Relaxed structures: AlAs0.75P0.125Sb0.125/GaP0.125Sb0.875 on InP(110)

Each layer is strained to the substrate's lattice, and an alloy is one quasirandom cell.

Bulk AlAs0.75P0.125Sb0.125, strained in its (110) plane (16 Al, 12 As, 2 P and 2 Sb atoms), relaxed in r2SCAN+rVV10:
32
Lattice="8.3226 0 0 0 11.77 0 0 0 7.931" pbc="T T T"
As 2.07 4.474 1.002
As 6.25 4.471 1.012
Al 0.005 5.894 1.005
Al 4.152 5.913 0.951
As 2.07 10.276 0.997
As 6.252 10.272 0.997
Al 0.026 11.73 0.99
Al 4.139 11.651 1.079
Al 6.234 2.847 2.887
As 0.023 1.471 2.965
As 4.133 1.468 2.963
Al 2.081 2.977 3.008
As 0.023 7.392 2.964
As 4.137 7.388 2.967
Al 2.067 8.808 2.96
Al 6.256 8.781 2.98
P 2.07 4.473 4.943
Sb 6.246 4.476 4.946
Al 0.137 5.935 4.943
Al 4.161 11.663 4.864
Al 4.021 5.952 5
As 2.071 10.274 4.951
As 6.252 10.274 4.95
Al 0.002 11.741 4.958
As 0.039 1.47 6.948
Sb 4.14 1.485 6.945
Al 1.991 3.054 6.898
As 0.021 7.388 6.949
P 4.132 7.384 6.949
Al 6.196 8.764 6.932
Al 6.353 2.923 7.04
Al 2.121 8.789 6.955

A superlattice of the two layers (32 Al, 24 As, 32 Ga, 8 P and 32 Sb atoms), relaxed in r2SCAN:
128
Lattice="8.3226 0 0 0 11.77 0 0 0 33.1528" pbc="T T T"
As 2.082 4.4 1.006
As 6.233 4.401 1.025
As 2.082 10.29 1.009
As 6.235 10.281 1.003
Al 0.018 11.669 1.019
Al 4.138 11.678 1.014
Al 0.004 5.766 1.092
Al 4.15 5.793 1.092
As 4.13 1.422 2.949
Al 6.234 2.773 2.875
Al 2.073 8.773 2.942
As 0.023 1.423 2.978
Al 2.08 2.91 2.998
As 0.022 7.365 2.963
As 4.135 7.361 3.008
Al 6.246 8.747 2.963
Al 4.159 11.611 4.847
P 2.066 4.436 4.923
Sb 6.247 4.44 4.916
Al 0.136 5.905 4.941
As 2.068 10.229 4.94
As 6.253 10.231 4.94
Al 4.019 5.914 5.019
Al 0.002 11.693 4.963
As 0.037 1.431 6.949
Sb 4.14 1.446 6.924
Al 1.988 3.014 6.878
As 0.02 7.35 6.946
Al 2.12 8.749 6.946
Al 6.195 8.724 6.923
Al 6.352 2.887 7.016
P 4.132 7.345 6.959
As 2.069 4.431 8.912
As 6.25 4.426 8.925
Al 0.003 5.849 8.924
Al 4.152 5.869 8.879
As 2.069 10.244 8.911
As 6.251 10.239 8.911
Al 0.024 11.697 8.929
Al 4.14 11.62 9.001
Al 6.234 2.812 10.81
As 0.022 1.433 10.918
As 4.134 1.432 10.896
Al 2.082 2.937 10.918
As 4.138 7.347 10.885
As 0.022 7.351 10.877
Al 6.255 8.739 10.883
Al 2.068 8.763 10.86
P 2.072 4.441 12.84
As 2.075 10.237 12.838
As 6.25 10.239 12.843
Al 4.16 11.612 12.793
Sb 6.241 4.446 12.869
Al 0.137 5.886 12.852
Al 4.02 5.917 12.921
Al 0.006 11.675 12.905
Al 1.977 2.966 14.741
As 0.022 7.393 14.809
P 4.132 7.376 14.841
Al 2.119 8.747 14.815
Al 6.198 8.718 14.797
As 0.049 1.415 14.891
Sb 4.137 1.441 14.867
Al 6.369 2.816 14.901
Ga 0.007 6.026 16.849
Ga 4.151 5.965 16.799
Ga 4.143 0.019 17.041
Sb 2.04 4.42 16.958
Sb 6.283 4.429 16.966
Sb 2.043 10.301 16.976
Sb 6.284 10.306 16.984
Ga 0.032 0.202 17.079
P 0.033 1.568 19.104
Sb 4.153 1.552 19.149
Ga 6.393 2.925 19.13
Sb 0.024 7.323 19.119
Sb 4.135 7.311 19.063
Ga 2.079 8.875 19.135
Ga 1.959 3.026 19.245
Ga 6.242 8.831 19.157
Ga 0.002 0.197 21.088
Ga 4.007 5.782 21.209
Ga 4.169 0.081 21.286
P 2.05 4.396 21.251
Sb 6.257 4.404 21.277
Ga 0.139 5.809 21.256
Sb 2.057 10.376 21.252
Sb 6.274 10.366 21.253
Ga 2.059 3.113 23.283
Sb 0.025 1.508 23.401
Sb 4.131 1.543 23.431
Sb 0.028 7.343 23.393
Sb 4.133 7.353 23.376
Ga 2.054 8.937 23.439
Ga 6.268 8.893 23.42
Ga 6.254 3.001 23.457
Ga 4.142 0.094 25.61
Sb 2.055 4.385 25.618
Sb 6.27 4.412 25.64
Ga 4.147 5.913 25.591
Ga 0.015 5.957 25.594
Sb 2.055 10.358 25.641
Sb 6.272 10.36 25.64
Ga 0.029 0.213 25.749
Sb 4.151 1.539 27.784
P 0.036 1.556 27.767
Ga 6.394 2.892 27.783
Sb 0.027 7.343 27.79
Sb 4.132 7.331 27.773
Ga 6.238 8.848 27.807
Ga 2.084 8.896 27.792
Ga 1.959 3.001 27.914
Ga 0 0.207 29.739
Ga 4.167 0.074 29.919
P 2.043 4.392 29.928
Sb 6.26 4.4 29.919
Ga 0.138 5.827 29.926
Ga 4.004 5.774 29.883
Sb 2.048 10.369 29.937
Sb 6.279 10.359 29.929
Sb 0.017 1.513 32.031
Ga 2.068 3.137 31.998
Sb 4.135 1.53 32.074
Ga 6.244 3.044 32.142
Sb 0.023 7.304 32.095
Sb 4.134 7.311 32.051
Ga 2.065 8.913 32.132
Ga 6.254 8.875 32.106
